Relaxed point defects in TaV2C (Cmcm)

Each is one defect in a periodic cell, named by the atoms that it adds and removes. Nearby atoms may have rearranged, and its site needn't be the most stable one. Unless it was free, the lattice is the bulk crystal's, which may come from another functional.

B in place of one C atom (BC15Ta16V32), relaxed in r2SCAN:
64
Lattice="6.1544 0 -6.9348 6.1544 0 6.9348 -6.1544 -8.8354 0" pbc="T T T"
Ta 0 -8.443 -5.201
C 1.535 -6.555 -5.201
Ta 4.618 -4.029 -5.201
C 6.154 -2.138 -5.201
V 0 -5.801 -3.858
V 3.077 -5.803 -3.859
V 4.62 -1.383 -3.86
V 7.689 -1.383 -3.86
V -1.538 -7.452 -3.075
V 1.538 -7.452 -3.075
V 3.083 -3.038 -3.074
V 6.154 -3.036 -3.077
C -3.077 -6.699 -1.734
C 0 -6.698 -1.732
C 3.077 -6.699 -1.734
Ta -1.54 -4.811 -1.731
Ta 1.54 -4.811 -1.731
Ta 4.614 -4.811 -1.736
C 1.54 -2.281 -1.73
C 4.615 -2.281 -1.737
C 7.694 -2.281 -1.737
Ta 3.077 -0.39 -1.734
Ta 6.154 -0.391 -1.732
Ta 9.232 -0.39 -1.734
V -4.617 -7.452 -0.392
V -1.539 -7.45 -0.392
V 1.539 -7.45 -0.392
V 4.617 -7.452 -0.392
V 0 -3.036 -0.39
V 3.071 -3.038 -0.393
V 6.154 -3.04 -0.408
V 9.238 -3.038 -0.393
V -3.077 -5.803 0.392
V 0 -5.801 0.394
V 3.077 -5.803 0.392
V 6.154 -5.801 0.39
V 1.534 -1.383 0.393
V 4.589 -1.372 0.378
V 7.72 -1.372 0.378
V 10.775 -1.383 0.393
Ta -3.084 -8.44 1.734
Ta 0 -8.445 1.734
Ta 3.084 -8.44 1.734
C -1.541 -6.557 1.734
C 1.541 -6.557 1.734
C 4.619 -6.555 1.734
Ta 1.537 -4.029 1.734
Ta 4.608 -4.03 1.734
Ta 7.701 -4.03 1.734
C 3.074 -2.131 1.734
B 6.154 -2.149 1.734
C 9.235 -2.131 1.734
V 0 -5.801 3.074
V 3.077 -5.803 3.076
V 4.589 -1.372 3.089
V 7.72 -1.372 3.089
V -1.539 -7.45 3.859
V 1.539 -7.45 3.859
V 3.071 -3.038 3.86
V 6.154 -3.04 3.876
C 0 -6.698 5.2
Ta 1.54 -4.811 5.199
C 4.615 -2.281 5.205
Ta 6.154 -0.391 5.199
